Relaxed structures from a DFT study of the reaction N-H* + N-SiH2Cl* → (N)2SiH2* + HCl (later ligand exchange; following N-H* + SiH2Cl2 → N-SiH2Cl* + HCl; the grafted Si is bonded to one NH of the surface) on β-Si3N4(0001) with 6.0 NH2 and 6.0 NH per nm²

They can include metastable forms and reference structures, such as a clean host or a free molecule. Learned potentials proposed many of the starting structures, and made any amorphous part.

A slab (H45N69Si46), relaxed in r2SCAN+rVV10 with the first 60 atoms held:
160
Lattice="13.1581 0 0 -6.5791 11.3953 0 0 0 25" pbc="T T F"
H 10.907 0.976 6
H 6.859 1.361 6
H 1.971 1.461 6
H 4.328 4.775 6
H 0.28 5.159 6
H 8.55 5.26 6
H -2.251 8.573 6
H 6.859 8.958 6
H 1.971 9.058 6
H 4.546 1.866 6.36
H -0.657 2.727 6.36
H 9.268 3.005 6.359
H -2.033 5.664 6.36
H 5.922 6.525 6.36
H 2.69 6.803 6.359
H 4.546 9.463 6.36
H -0.657 10.323 6.36
H -3.89 10.602 6.359
N 8.772 0 7.197
Si 10.487 0.212 7.197
Si 7.731 1.378 7.197
Si 1.52 2.207 7.197
N -0.203 2.392 7.197
N 4.609 2.426 7.197
N 8.752 2.779 7.197
N 2.193 3.798 7.197
Si 3.908 4.011 7.197
Si 1.152 5.177 7.197
Si 8.099 6.006 7.197
N -1.97 6.225 7.197
N 6.376 6.19 7.197
N 2.173 6.577 7.197
N -4.386 7.597 7.197
Si -2.672 7.809 7.197
Si 7.731 8.975 7.197
Si 1.52 9.804 7.197
N -0.203 9.989 7.197
N 4.609 10.023 7.197
N -4.406 10.375 7.197
N 4.386 0 8.649
N 10.985 1.02 8.649
N 1.97 1.372 8.649
N 6.782 1.406 8.649
Si 5.059 1.591 8.649
Si -1.152 2.42 8.649
Si 9.251 3.586 8.649
N -2.193 3.798 8.649
N 4.406 4.818 8.649
N 0.203 5.205 8.649
N 8.549 5.171 8.649
Si -1.52 5.39 8.649
Si 5.427 6.218 8.649
Si 2.672 7.384 8.649
N 4.386 7.597 8.649
N -2.173 8.617 8.649
N 1.97 8.969 8.649
N 6.782 9.003 8.649
Si 5.059 9.188 8.649
Si -1.152 10.017 8.649
Si -3.908 11.183 8.649
N 8.767 0.001 10.119
Si 10.485 0.206 10.103
Si 7.736 1.394 10.097
Si 1.502 2.205 10.105
N -0.224 2.388 10.104
N 4.598 2.409 10.088
N 8.765 2.792 10.098
N 2.184 3.798 10.128
Si 3.903 3.997 10.098
Si 1.155 5.191 10.106
Si 8.086 6.007 10.101
N -1.959 6.211 10.096
N 6.36 6.182 10.095
N 2.176 6.593 10.101
N -4.381 7.593 10.12
Si -2.662 7.796 10.102
Si 7.749 8.983 10.093
Si 1.506 9.804 10.108
N -0.221 9.984 10.105
N 4.616 10.016 10.08
N -4.397 10.39 10.096
N 6.775 1.448 11.534
N 6.802 8.989 11.536
Si 5.088 9.157 11.507
N 10.973 1.014 11.571
N 1.943 1.377 11.564
Si 5.056 1.589 11.55
Si -1.165 2.407 11.571
Si 9.253 3.609 11.556
N 4.393 4.798 11.554
N 0.215 5.223 11.563
N 8.535 5.179 11.554
Si -1.503 5.39 11.561
Si 5.411 6.192 11.552
Si 2.661 7.4 11.567
N 4.384 7.582 11.637
N -2.177 8.596 11.561
N 1.958 8.977 11.57
Si -1.16 9.992 11.574
Si -3.916 11.198 11.562
N -2.188 3.802 11.656
N -2.192 11.387 11.663
N 4.53 2.454 12.926
N 8.741 2.747 12.94
N 6.415 6.198 12.935
N -2.019 6.255 12.941
N 4.593 10.043 12.855
N -4.424 10.32 12.938
Si 10.453 0.181 12.997
Si 7.692 1.398 12.993
Si 1.514 2.204 13.033
N -0.194 2.363 12.98
Si 3.869 4.025 13.014
Si 1.128 5.181 13.038
Si 8.111 6.001 13.02
N 2.147 6.564 12.973
Si -2.692 7.822 13.026
Si 7.712 8.952 13.009
Si 1.543 9.824 13.031
N -0.16 9.955 12.975
N 8.728 0.037 13.051
N 2.163 3.804 13.18
N 8.76 7.592 13.181
H 4.116 1.819 13.608
H -2.405 5.618 13.635
H 6.062 6.86 13.625
H 4.317 9.411 13.596
H -3.674 10.276 13.628
H 9.432 2.77 13.683
H -0.539 3.014 13.684
H 2.899 6.51 13.659
H -0.499 10.635 13.657
N 6.682 1.313 14.381
N 2.108 1.384 14.434
N 4.314 4.925 14.424
N 0.124 5.091 14.44
N 8.664 5.182 14.439
N -2.275 8.719 14.442
N 6.705 8.885 14.418
H 5.997 2.045 14.495
H 1.79 0.437 14.58
H 8.298 4.26 14.624
H 5.298 5.105 14.564
H -0.507 5.862 14.607
H -1.299 8.909 14.617
N 2.255 9.417 14.566
H 6.104 9.674 14.604
N 10.612 0.514 14.697
H 2.251 8.494 14.976
H 11.544 0.559 15.094
H 7.145 1.083 15.249
H 2.051 1.923 15.287
H 3.877 4.6 15.275
H 0.622 4.843 15.284
H 8.655 5.75 15.275
H -2.751 8.425 15.282
H 7.194 8.605 15.257
Si 2.92 10.772 15.481
H 8.413 0.14 16.145
H 3.702 10.139 16.587
